Relaxed surfaces of NbZr3P8 (Pm)

Miller indices refer to the conventional cell with roughly a = 6.5 Å, b = 3.5 Å, c = 8.7 Å, beta = 90.0°. A slab's termination, or an adsorbate's site, needn't be the most stable one. Unless it was free, the lattice is the bulk crystal's, which may come from another functional.

A (210) slab (5 Nb, 40 P and 15 Zr atoms), relaxed in r2SCAN with the first 16 atoms held:
60
Lattice="8.6641 0 0 0.0463 9.5425 0 0 0 25.4683" pbc="T T F"
Zr 2.917 0.3 10.836
Zr 1.439 5.086 10.819
Zr 7.22 1.378 12.256
Nb 5.76 6.151 12.255
P 5.544 3.517 12.524
P 7.385 8.213 12.606
P 0.309 3.399 12.653
P 4.059 8.134 12.692
P 4.675 0.853 12.827
P 8.298 5.666 12.782
P 1.225 0.799 12.886
P 3.152 5.579 12.876
Zr 2.917 2.883 13.213
Zr 1.439 7.669 13.197
Zr 7.22 3.961 14.634
Nb 5.76 8.733 14.632
P 0.299 7.864 7.662
P 4.097 2.997 7.833
Zr 7.318 5.816 7.782
P 8.259 0.429 7.876
Nb 5.708 1.046 7.944
P 7.315 3.06 7.949
P 5.596 7.941 7.892
P 4.724 5.112 7.976
P 3.152 0.411 8.062
P 1.265 5.138 8.087
Zr 1.481 2.503 8.471
Zr 2.861 7.267 8.47
Nb 5.727 3.615 9.949
Zr 7.33 8.363 9.914
P 0.311 0.839 10.208
P 4.063 5.58 10.248
P 5.525 0.956 10.294
P 8.262 3.043 10.303
P 7.411 5.64 10.314
P 4.771 7.802 10.286
P 3.128 2.986 10.508
P 1.303 7.753 10.527
P 5.562 6.128 14.886
P 7.33 1.237 14.961
P 3.949 1.184 15.149
P 0.361 5.989 15.15
P 1.211 3.372 15.185
P 3.172 8.159 15.202
P 8.31 8.234 15.244
P 4.65 3.424 15.263
Zr 1.345 0.687 15.554
Zr 2.966 5.454 15.566
Nb 5.768 1.756 16.903
Zr 7.158 6.535 16.972
P 7.357 3.806 17.33
P 5.553 8.709 17.255
P 4.035 3.842 17.543
P 0.253 8.675 17.512
P 3.104 1.167 17.58
P 1.227 5.929 17.586
P 8.224 1.255 17.74
Zr 1.337 3.243 17.698
Zr 2.942 8.011 17.731
P 4.64 5.965 17.778

A (102) slab (3 Nb, 24 P and 9 Zr atoms), relaxed in r2SCAN with the first 12 atoms held:
36
Lattice="3.5105 0 0 0 15.6123 0 0 0 25.3415" pbc="T T F"
P 0 4.352 11.086
P 1.755 5.909 11.342
P 0 7.962 11.637
P 0 11.73 11.862
P 0 15.206 12.239
Zr 1.755 9.812 12.606
Zr 0 2.282 12.759
Zr 1.755 13.323 13.144
Nb 0 5.801 13.322
P 1.755 0.408 13.606
P 1.755 3.948 14.03
P 1.755 7.563 14.255
P 1.755 0.632 7.645
P 0 14.681 7.604
P 0 2.492 8.115
P 0 6.329 8.327
P 0 10.044 8.536
Zr 1.755 4.416 9.037
Zr 0 12.68 9.305
Zr 1.755 7.886 9.535
Nb 0 0.5 9.786
P 1.755 10.632 9.921
P 1.755 14.287 10.51
P 1.755 2.253 10.694
P 0 9.645 14.662
P 1.755 11.23 14.892
P 0 13.272 15.176
P 0 4.966 15.879
Zr 1.755 2.859 16.306
Zr 0 7.666 16.383
Zr 1.755 14.873 16.365
Nb 0 11.166 16.823
P 0 1.08 16.973
P 1.755 5.502 17.311
P 1.755 9.302 17.576
P 1.755 12.725 17.873

A (001) slab (2 Nb, 16 P and 6 Zr atoms), relaxed in r2SCAN with the first 12 atoms held:
24
Lattice="3.5105 0 0 0 6.4628 0 0 0 31.4337" pbc="T T F"
P 0 5.727 11.751
P 1.755 0.7 12.437
P 0 2.626 13.367
Zr 1.755 4.663 13.549
Zr 1.755 1.443 15.05
P 0 5.83 15.27
P 1.755 3.958 16.164
P 0 2.521 16.816
P 1.755 0.487 17.67
Nb 0 4.967 17.872
Zr 0 1.727 19.355
P 1.755 3.818 19.489
P 1.755 4.083 7.37
P 0 2.796 8.01
P 1.755 0.466 9.081
Nb 0 5.07 9.305
Zr 0 1.796 10.645
P 1.755 3.89 10.857
P 0 5.633 20.389
P 1.755 0.63 21.057
Zr 1.755 4.645 22.251
P 0 2.826 22.822
Zr 1.755 1.158 23.549
P 0 5.791 23.912

A (10-2) slab (3 Nb, 24 P and 9 Zr atoms), relaxed in r2SCAN with the first 14 atoms held:
36
Lattice="3.5105 0 0 0 15.5091 0 0 0 25.5674" pbc="T T F"
P 1.755 13.016 10.847
P 0 10.966 11.11
P 1.755 9.393 11.343
P 0 7.276 11.648
P 0 3.555 11.859
P 0 0.076 12.339
Zr 1.755 5.485 12.635
Nb 0 12.966 12.83
Zr 1.755 1.956 13.202
Zr 0 9.464 13.399
P 1.755 14.757 13.683
P 1.755 11.434 14.105
P 1.755 7.656 14.457
P 0 5.606 14.721
P 1.755 15.034 7.441
P 0 0.993 7.596
P 0 12.66 8.15
P 0 8.933 8.375
P 0 5.203 8.555
Zr 1.755 10.922 9.035
Nb 0 2.736 9.402
Zr 1.755 7.387 9.557
Zr 0 14.797 9.716
P 1.755 4.619 9.959
P 1.755 1.23 10.521
P 1.755 4.056 14.941
P 0 1.925 15.222
P 0 10.154 16.091
Nb 0 7.571 16.414
Zr 1.755 0.392 16.467
Zr 1.755 12.199 16.567
Zr 0 3.998 17.027
P 0 14.011 17.032
P 1.755 9.501 17.495
P 1.755 6.13 17.609
P 1.755 2.356 18.068
